Relaxed structures from a DFT study of Ni(iPr-amd)2 adsorbed on Ni-terminated δ-Ni2Si(100) (axes b < a < c)

They can include metastable forms and reference structures, such as a clean host or a free molecule. Learned potentials proposed many of the starting structures, and made any amorphous part.

A slab (C16H34N4Ni73Si36), relaxed in rev-vdW-DF2 with the first 48 atoms held:
163
Lattice="13.1821 0 0 -5.6624 11.904 0 0 0 25" pbc="T T F"
Ni -0.02 1.707 6
Ni 10.021 3.691 6
Ni 6.881 5.675 6
Ni 3.74 7.659 6
Ni 0.599 9.643 6
Ni -2.542 11.627 6
Ni 4.464 1.849 6.646
Ni 1.323 3.833 6.646
Ni -1.818 5.817 6.646
Ni 8.223 7.801 6.646
Ni 5.083 9.785 6.646
Ni 1.942 11.769 6.646
Si 8.826 1.8 6.872
Si 5.686 3.784 6.872
Si 2.545 5.768 6.872
Si -0.596 7.752 6.872
Si -3.737 9.736 6.872
Si 6.305 11.72 6.872
Si 2.235 1.8 7.232
Si -0.905 3.784 7.232
Si 9.136 5.768 7.232
Si 5.995 7.752 7.232
Si 2.854 9.736 7.232
Si -0.286 11.72 7.232
Ni 11.055 1.849 7.459
Ni 7.914 3.833 7.459
Ni 4.773 5.817 7.459
Ni 1.632 7.801 7.459
Ni -1.508 9.785 7.459
Ni -4.649 11.769 7.459
Ni 6.571 1.707 8.104
Ni 3.43 3.691 8.104
Ni 0.289 5.675 8.104
Ni -2.851 7.659 8.104
Ni 7.19 9.643 8.104
Ni 4.049 11.627 8.104
Ni 3.47 0.277 8.508
Ni 0.33 2.261 8.508
Ni 10.371 4.245 8.508
Ni 7.23 6.229 8.508
Ni 4.09 8.213 8.508
Ni 0.949 10.197 8.508
Ni 12.169 0.135 9.154
Ni 9.028 2.119 9.154
Ni 5.887 4.103 9.154
Ni 2.747 6.087 9.154
Ni -0.394 8.071 9.154
Ni -3.535 10.055 9.154
Si 7.806 0.188 9.337
Si 4.662 2.171 9.336
Si 5.289 10.102 9.325
Si 1.526 4.156 9.351
Si -1.618 6.14 9.352
Si 8.43 8.119 9.359
Si 1.195 0.145 9.784
Si 11.225 2.121 9.786
Si 8.089 4.106 9.781
Si 4.95 6.099 9.786
Si 1.812 8.08 9.788
Si -1.334 10.067 9.786
Ni 5.559 0.107 9.903
Ni 2.416 2.092 9.919
Ni -0.721 4.074 9.906
Ni 9.316 6.055 9.932
Ni 6.181 8.04 9.919
Ni 3.04 10.03 9.896
Ni 3.753 4.21 10.528
Ni 0.613 6.191 10.529
Ni -2.526 8.176 10.535
Ni 7.517 10.152 10.543
Ni 10.014 0.217 10.602
Ni 6.881 2.196 10.598
Ni 0.01 1.761 11.036
Ni 10.065 3.74 11.028
Ni 6.91 5.729 11.037
Ni 3.775 7.704 11.049
Ni 0.633 9.698 11.04
Ni -2.508 11.681 11.045
Ni 5.053 9.763 11.548
Ni 4.46 1.815 11.564
Ni 1.319 3.822 11.582
Ni -1.84 5.792 11.58
Ni 8.212 7.788 11.595
Ni 1.928 11.757 11.571
Si 2.225 1.786 12.243
Ni 11.035 1.83 12.215
Si 5.645 3.694 12.193
Si -0.901 3.777 12.215
Ni 7.916 3.807 12.176
Ni 4.752 5.78 12.222
Si 5.984 7.731 12.242
Ni 1.613 7.762 12.206
Si 2.83 9.721 12.194
Ni -1.527 9.76 12.204
Ni -4.667 11.741 12.208
Si -0.277 11.715 12.221
Si 6.249 11.653 12.16
Si 8.774 1.702 12.253
Si 9.124 5.76 12.265
Si -0.65 7.67 12.252
Si -3.782 9.658 12.333
Si 2.494 5.687 12.356
Ni 3.419 3.642 12.884
Ni 0.255 5.64 12.902
Ni -2.87 7.616 12.91
Ni 7.147 9.617 12.899
Ni 4.035 11.556 13.044
Ni 6.559 1.69 13.068
H 3.893 1.017 14.518
H 11.138 2.58 14.529
H -0.083 9.612 14.563
H 6.383 10.029 14.631
H 4.497 8.705 14.796
H 5.913 4.488 14.874
N 6.619 1.86 15.045
H 9.522 4.5 15.031
N 4.068 11.388 14.992
Ni 8.205 0.714 15.198
H 7.526 5.15 15.215
H 0.886 8.256 15.155
H -0.736 11.671 15.217
H 11.443 0.584 15.251
C 7.402 3.004 15.327
C 4.417 0.713 15.433
H -1.381 3.963 15.424
H 2.919 8.194 15.429
N 8.649 2.655 15.455
C 11.09 3.126 15.487
C 6.809 4.369 15.502
C 0.262 9.103 15.477
C 3.259 10.318 15.456
C 3.742 8.905 15.569
C 9.689 3.66 15.737
C 6.38 10.48 15.653
N 2.086 10.799 15.73
C 5.342 11.609 15.74
H 4.867 2.765 15.753
H 7.381 10.89 15.845
C 5.386 1.796 15.888
H -0.624 8.696 15.99
H 3.66 0.532 16.213
H 11.416 2.461 16.299
H 6.196 9.666 16.366
C 0.995 10.071 16.401
H 6.516 4.54 16.552
H 4.198 8.716 16.555
H 0.276 10.852 16.677
C 10.724 0.025 17.213
C 9.585 4.178 17.176
H 9.998 0.846 17.304
C 5.761 1.668 17.371
H 8.626 4.668 17.383
H 10.387 4.909 17.363
H 6.312 0.735 17.56
H 2.052 8.522 17.557
H 11.655 0.311 17.725
H 6.405 2.496 17.701
C 1.443 9.421 17.716
H 4.649 11.05 17.735
H 9.709 3.345 17.886
H 4.855 1.673 17.993
H 0.552 9.121 18.288
H 2.018 10.132 18.328

A slab (C16H34N4Ni73Si36), relaxed in rev-vdW-DF2 with the first 48 atoms held:
163
Lattice="13.1821 0 0 -5.6624 11.904 0 0 0 25" pbc="T T F"
Ni -0.02 1.707 6
Ni 10.021 3.691 6
Ni 6.881 5.675 6
Ni 3.74 7.659 6
Ni 0.599 9.643 6
Ni -2.542 11.627 6
Ni 4.464 1.849 6.646
Ni 1.323 3.833 6.646
Ni -1.818 5.817 6.646
Ni 8.223 7.801 6.646
Ni 5.083 9.785 6.646
Ni 1.942 11.769 6.646
Si 8.826 1.8 6.872
Si 5.686 3.784 6.872
Si 2.545 5.768 6.872
Si -0.596 7.752 6.872
Si -3.737 9.736 6.872
Si 6.305 11.72 6.872
Si 2.235 1.8 7.232
Si -0.905 3.784 7.232
Si 9.136 5.768 7.232
Si 5.995 7.752 7.232
Si 2.854 9.736 7.232
Si -0.286 11.72 7.232
Ni 11.055 1.849 7.459
Ni 7.914 3.833 7.459
Ni 4.773 5.817 7.459
Ni 1.632 7.801 7.459
Ni -1.508 9.785 7.459
Ni -4.649 11.769 7.459
Ni 6.571 1.707 8.104
Ni 3.43 3.691 8.104
Ni 0.289 5.675 8.104
Ni -2.851 7.659 8.104
Ni 7.19 9.643 8.104
Ni 4.049 11.627 8.104
Ni 3.47 0.277 8.508
Ni 0.33 2.261 8.508
Ni 10.371 4.245 8.508
Ni 7.23 6.229 8.508
Ni 4.09 8.213 8.508
Ni 0.949 10.197 8.508
Ni 12.169 0.135 9.154
Ni 9.028 2.119 9.154
Ni 5.887 4.103 9.154
Ni 2.747 6.087 9.154
Ni -0.394 8.071 9.154
Ni -3.535 10.055 9.154
Si 7.809 0.18 9.346
Si 4.666 2.164 9.317
Si 1.522 4.158 9.347
Si 8.425 8.122 9.349
Si -1.616 6.139 9.353
Si 5.285 10.105 9.36
Si 1.189 0.15 9.785
Si 11.238 2.129 9.781
Si 8.092 4.116 9.773
Si 4.94 6.095 9.786
Si 1.81 8.08 9.79
Si -1.326 10.067 9.784
Ni 5.56 0.101 9.915
Ni 2.421 2.095 9.899
Ni -0.722 4.077 9.918
Ni 9.318 6.06 9.927
Ni 6.177 8.043 9.922
Ni 3.037 10.025 9.928
Ni 10.042 0.233 10.53
Ni 0.615 6.189 10.532
Ni -2.521 8.181 10.533
Ni 7.515 10.163 10.533
Ni 6.887 2.198 10.578
Ni 3.73 4.19 10.6
Ni 0.01 1.764 11.044
Ni 10.068 3.744 11.024
Ni 6.898 5.736 11.029
Ni 3.775 7.72 11.034
Ni 0.635 9.677 11.049
Ni -2.51 11.686 11.047
Ni 4.47 1.828 11.545
Ni 1.32 3.795 11.579
Ni -1.832 5.807 11.585
Ni 8.209 7.776 11.577
Ni 5.066 9.771 11.597
Ni 1.892 11.748 11.583
Si 8.767 1.72 12.141
Si 5.646 3.728 12.138
Si 2.25 1.776 12.205
Ni 11.034 1.814 12.21
Si -0.925 3.769 12.237
Ni 7.913 3.832 12.162
Ni 4.747 5.807 12.213
Ni 1.628 7.748 12.224
Si 5.989 7.747 12.248
Si -3.78 9.659 12.22
Ni -1.518 9.768 12.204
Ni -4.678 11.744 12.205
Si 2.49 5.647 12.286
Si 9.135 5.771 12.26
Si -0.637 7.681 12.307
Si 2.831 9.719 12.257
Si -0.296 11.741 12.255
Si 6.247 11.637 12.351
Ni 0.259 5.629 12.89
Ni -2.875 7.635 12.903
Ni 7.177 9.597 12.899
Ni 3.999 11.601 12.888
Ni 6.566 1.761 13.045
Ni 3.46 3.608 13.04
H 9.104 3.167 14.382
H 5.057 5.613 14.46
H -4.053 11.213 14.624
H -0.478 9.835 14.712
H 0.384 2.484 14.798
H 8.899 0.604 14.926
N 6.593 2.062 15.009
N 3.545 3.451 15.036
H 0.928 4.153 15.008
H 6.846 4.098 15.106
H 2.645 5.324 15.327
H 1.17 9.624 15.324
C 2.431 2.668 15.419
C 1.008 3.141 15.426
C 8.81 3.336 15.427
Ni 4.69 1.813 15.469
C 4.739 5.641 15.519
H -2.599 10.722 15.495
C 6.872 0.804 15.583
C 7.294 3.239 15.627
C 0.118 9.72 15.631
C -3.627 11.081 15.632
C 8.248 0.239 15.742
H 9.125 4.359 15.689
H 2.574 11.048 15.711
N 2.849 1.502 15.81
C 3.509 4.779 15.757
H 4.501 6.688 15.759
N 5.735 0.287 15.949
H 9.37 2.64 16.069
H 5.583 5.332 16.148
H -0.183 8.775 16.109
H -4.212 10.302 16.145
H 0.931 0.862 16.315
C 1.968 0.492 16.398
H 0.586 3.135 16.444
C -0.127 10.885 16.592
H 8.696 0.553 16.699
H -1.194 10.863 16.846
C 6.979 3.315 17.123
H 5.9 3.223 17.31
C 3.275 4.624 17.265
H 2.305 4.167 17.504
H 7.332 4.27 17.54
H 7.485 2.504 17.673
H 4.062 4.008 17.724
H 3.3 5.616 17.741
H 1.719 10.64 17.766
C 2.291 0.368 17.892
C 0.637 10.757 17.915
H 3.342 0.093 18.054
H 2.114 1.324 18.407
H -4.009 11.504 18.354
H 0.277 9.869 18.456
H 0.466 11.638 18.552

A slab (C16H34N4Ni73Si36), relaxed in rev-vdW-DF2 with the first 48 atoms held:
163
Lattice="13.1821 0 0 -5.6624 11.904 0 0 0 25" pbc="T T F"
Ni -0.02 1.707 6
Ni 10.021 3.691 6
Ni 6.881 5.675 6
Ni 3.74 7.659 6
Ni 0.599 9.643 6
Ni -2.542 11.627 6
Ni 4.464 1.849 6.646
Ni 1.323 3.833 6.646
Ni -1.818 5.817 6.646
Ni 8.223 7.801 6.646
Ni 5.083 9.785 6.646
Ni 1.942 11.769 6.646
Si 8.826 1.8 6.872
Si 5.686 3.784 6.872
Si 2.545 5.768 6.872
Si -0.596 7.752 6.872
Si -3.737 9.736 6.872
Si 6.305 11.72 6.872
Si 2.235 1.8 7.232
Si -0.905 3.784 7.232
Si 9.136 5.768 7.232
Si 5.995 7.752 7.232
Si 2.854 9.736 7.232
Si -0.286 11.72 7.232
Ni 11.055 1.849 7.459
Ni 7.914 3.833 7.459
Ni 4.773 5.817 7.459
Ni 1.632 7.801 7.459
Ni -1.508 9.785 7.459
Ni -4.649 11.769 7.459
Ni 6.571 1.707 8.104
Ni 3.43 3.691 8.104
Ni 0.289 5.675 8.104
Ni -2.851 7.659 8.104
Ni 7.19 9.643 8.104
Ni 4.049 11.627 8.104
Ni 3.47 0.277 8.508
Ni 0.33 2.261 8.508
Ni 10.371 4.245 8.508
Ni 7.23 6.229 8.508
Ni 4.09 8.213 8.508
Ni 0.949 10.197 8.508
Ni 12.169 0.135 9.154
Ni 9.028 2.119 9.154
Ni 5.887 4.103 9.154
Ni 2.747 6.087 9.154
Ni -0.394 8.071 9.154
Ni -3.535 10.055 9.154
Si 7.81 0.19 9.322
Si 4.655 2.173 9.335
Si 8.429 8.116 9.347
Si 5.293 10.102 9.312
Si 1.518 4.159 9.374
Si -1.607 6.136 9.366
Si 11.245 2.157 9.693
Si 1.19 0.162 9.785
Si 8.103 4.105 9.796
Si 4.946 6.102 9.782
Si 1.814 8.09 9.788
Si -1.33 10.061 9.79
Ni 5.563 0.111 9.886
Ni 2.408 2.09 9.931
Ni 9.321 6.049 9.912
Ni 6.179 8.039 9.917
Ni 3.059 10.054 9.889
Ni -0.726 4.07 9.962
Ni 3.741 4.209 10.526
Ni 0.616 6.19 10.536
Ni -2.523 8.163 10.531
Ni 7.538 10.14 10.517
Ni 6.875 2.206 10.586
Ni 10.083 0.361 10.696
Ni 6.907 5.736 11.029
Ni 3.764 7.717 11.046
Ni 0.652 9.712 11.04
Ni -2.499 11.673 11.04
Ni -0.149 1.729 11.097
Ni 10.085 3.572 11.106
Ni 5.053 9.778 11.534
Ni 4.462 1.808 11.564
Ni 1.286 3.771 11.6
Ni -1.857 5.757 11.587
Ni 8.205 7.793 11.579
Ni 1.976 11.763 11.555
Si 6.267 11.674 12.035
Si 8.79 1.74 12.188
Si 5.635 3.7 12.165
Ni 7.898 3.827 12.195
Ni 4.74 5.789 12.201
Si 9.113 5.76 12.216
Ni 1.596 7.759 12.216
Ni -1.506 9.742 12.2
Si 2.829 9.708 12.184
Ni -4.657 11.738 12.178
Si -0.254 11.714 12.184
Si 2.235 1.766 12.26
Si -0.946 3.724 12.299
Si 2.476 5.668 12.323
Si -0.663 7.641 12.319
Si 5.97 7.746 12.25
Si -3.771 9.66 12.314
Ni 11.02 1.802 12.813
Ni 3.415 3.631 12.876
Ni 0.246 5.607 12.897
Ni -2.888 7.617 12.898
Ni 7.146 9.625 12.861
Ni 6.584 1.679 13.02
Ni 4.045 11.506 13.091
H 0.336 1.778 14.465
H 10.348 4.696 14.545
H 3.524 8.916 14.577
N 10.835 1.503 14.773
H 0.674 11.052 14.76
H -1.058 11.392 14.815
H 7.159 11.42 14.778
C 10.751 0.078 14.871
Ni 8.859 1.605 14.995
N 6.841 1.686 15.006
H 4.872 3.55 14.999
H 6.033 10.061 15.012
N 3.756 11.661 15.016
H 7.937 5.465 15.102
C 6.931 3.051 15.337
H 5.915 4.949 15.329
C 6.236 11.109 15.287
H -1.555 3.287 15.35
N 8.182 3.418 15.405
H 10.147 6.209 15.443
C -0.127 11.448 15.398
C 0.074 1.951 15.518
C 10.005 5.117 15.498
C 5.726 3.902 15.603
C 3.64 9.156 15.643
H 4.894 1.553 15.743
C 11.761 2.253 15.681
C 8.54 4.805 15.758
C 5.83 0.978 15.857
H 0.646 2.83 15.855
H 4.666 8.908 15.948
H 2.172 10.675 15.856
C 3.26 10.607 15.954
H 0.406 1.089 16.114
H 2.959 8.496 16.203
H 10.638 4.741 16.315
H -0.243 10.776 16.263
H 6.416 11.153 16.375
H 5.432 3.866 16.664
C 11.333 2.152 17.146
C 8.214 5.111 17.227
C 6.22 1.019 17.339
H 10.269 2.406 17.266
C 3.638 10.955 17.399
H 7.074 0.361 17.538
H 11.496 1.141 17.549
H 7.146 5.024 17.459
H 8.53 6.139 17.464
H 9.129 0.114 17.616
H 4.693 10.724 17.605
H 6.488 2.032 17.672
H -1.251 2.851 17.753
H 8.77 4.424 17.884
H 5.374 0.672 17.953
H 3.028 10.354 18.091

A slab (C16H34N4Ni73Si36), relaxed in rev-vdW-DF2 with the first 48 atoms held:
163
Lattice="13.1821 0 0 -5.6624 11.904 0 0 0 25" pbc="T T F"
Ni -0.02 1.707 6
Ni 10.021 3.691 6
Ni 6.881 5.675 6
Ni 3.74 7.659 6
Ni 0.599 9.643 6
Ni -2.542 11.627 6
Ni 4.464 1.849 6.646
Ni 1.323 3.833 6.646
Ni -1.818 5.817 6.646
Ni 8.223 7.801 6.646
Ni 5.083 9.785 6.646
Ni 1.942 11.769 6.646
Si 8.826 1.8 6.872
Si 5.686 3.784 6.872
Si 2.545 5.768 6.872
Si -0.596 7.752 6.872
Si -3.737 9.736 6.872
Si 6.305 11.72 6.872
Si 2.235 1.8 7.232
Si -0.905 3.784 7.232
Si 9.136 5.768 7.232
Si 5.995 7.752 7.232
Si 2.854 9.736 7.232
Si -0.286 11.72 7.232
Ni 11.055 1.849 7.459
Ni 7.914 3.833 7.459
Ni 4.773 5.817 7.459
Ni 1.632 7.801 7.459
Ni -1.508 9.785 7.459
Ni -4.649 11.769 7.459
Ni 6.571 1.707 8.104
Ni 3.43 3.691 8.104
Ni 0.289 5.675 8.104
Ni -2.851 7.659 8.104
Ni 7.19 9.643 8.104
Ni 4.049 11.627 8.104
Ni 3.47 0.277 8.508
Ni 0.33 2.261 8.508
Ni 10.371 4.245 8.508
Ni 7.23 6.229 8.508
Ni 4.09 8.213 8.508
Ni 0.949 10.197 8.508
Ni 12.169 0.135 9.154
Ni 9.028 2.119 9.154
Ni 5.887 4.103 9.154
Ni 2.747 6.087 9.154
Ni -0.394 8.071 9.154
Ni -3.535 10.055 9.154
Si 4.674 2.166 9.345
Si 1.527 4.155 9.32
Si -1.622 6.143 9.329
Si 7.808 0.186 9.361
Si 8.425 8.125 9.35
Si 5.287 10.109 9.357
Si 1.19 0.14 9.791
Si 11.23 2.126 9.792
Si 8.092 4.113 9.784
Si 4.942 6.091 9.786
Si 1.803 8.071 9.791
Si -1.331 10.066 9.786
Ni 5.56 0.101 9.932
Ni 2.423 2.09 9.887
Ni -0.722 4.08 9.88
Ni 9.314 6.059 9.915
Ni 6.177 8.041 9.916
Ni 3.037 10.024 9.917
Ni 10.035 0.236 10.535
Ni 6.899 2.218 10.529
Ni -2.528 8.173 10.534
Ni 7.514 10.156 10.533
Ni 3.738 4.178 10.598
Ni 0.597 6.168 10.611
Ni 0.018 1.758 11.039
Ni 10.044 3.731 11.049
Ni 6.912 5.729 11.033
Ni 3.768 7.719 11.036
Ni 0.634 9.689 11.041
Ni -2.511 11.666 11.048
Ni 1.312 3.821 11.543
Ni -1.835 5.778 11.549
Ni 4.43 1.824 11.575
Ni 8.22 7.787 11.58
Ni 5.077 9.767 11.586
Ni 1.925 11.751 11.591
Si 2.226 1.8 12.184
Ni 11.035 1.803 12.217
Si -0.909 3.745 12.166
Si 5.605 3.703 12.205
Ni 7.875 3.8 12.207
Si 9.115 5.746 12.239
Ni 4.747 5.8 12.189
Si -0.64 7.649 12.213
Si 6.001 7.734 12.232
Ni 1.618 7.774 12.223
Ni -1.521 9.741 12.216
Si 2.85 9.727 12.234
Ni -4.673 11.736 12.211
Si 8.773 1.723 12.336
Si 2.477 5.687 12.269
Si -3.778 9.661 12.333
Si 6.254 11.632 12.347
Si -0.307 11.701 12.268
Ni 6.524 1.671 12.886
Ni -2.87 7.601 12.889
Ni 7.174 9.595 12.91
Ni 4.019 11.585 12.914
Ni 3.367 3.678 13.048
Ni 0.231 5.58 13.045
H 10.728 4.504 14.334
H 1.304 1.925 14.517
H 4.069 8.022 14.459
H 1.74 9.351 14.828
H 6.338 4.522 14.95
H -2.142 6.836 14.908
N 0.101 5.278 14.997
H -0.295 3.263 15.074
N 3.117 3.783 15.059
H 3.847 1.83 15.282
H 5.681 2.923 15.321
H 5.466 8.718 15.299
C 10.981 4.181 15.353
C 4.246 4.527 15.449
Ni 2.021 5.471 15.416
C 4.537 8.146 15.446
H 0.106 9.667 15.433
C 1.725 1.717 15.51
H 10.585 3.161 15.477
H 1.881 0.63 15.573
C 5.635 3.982 15.605
C -0.686 4.149 15.592
C -0.128 6.546 15.573
C 3.047 2.442 15.742
N 3.881 5.753 15.704
H 5.826 6.464 15.67
C -1.476 7.178 15.724
H -1.409 8.271 15.676
C 1.146 9.484 15.744
N 1.027 7.009 15.948
H 10.457 4.833 16.067
C 4.851 6.79 16.077
H 3.874 8.758 16.071
H 0.98 1.993 16.267
H 1.511 10.385 16.261
H 5.99 4.096 16.641
H -1.945 6.897 16.681
C 1.28 8.267 16.661
H 2.332 8.194 16.964
C -0.407 4.035 17.093
C 3.303 2.535 17.251
H 0.672 4.025 17.301
H 4.32 2.862 17.499
H -0.855 3.112 17.492
H -0.849 4.883 17.641
C 4.968 6.879 17.602
H 3.15 1.546 17.709
H 2.595 3.237 17.72
H -0.59 8.609 17.773
H 5.695 7.658 17.879
H 5.295 5.926 18.041
H 3.996 7.141 18.046
C 0.47 8.394 17.957
H 0.543 7.473 18.555
H 0.878 9.223 18.554
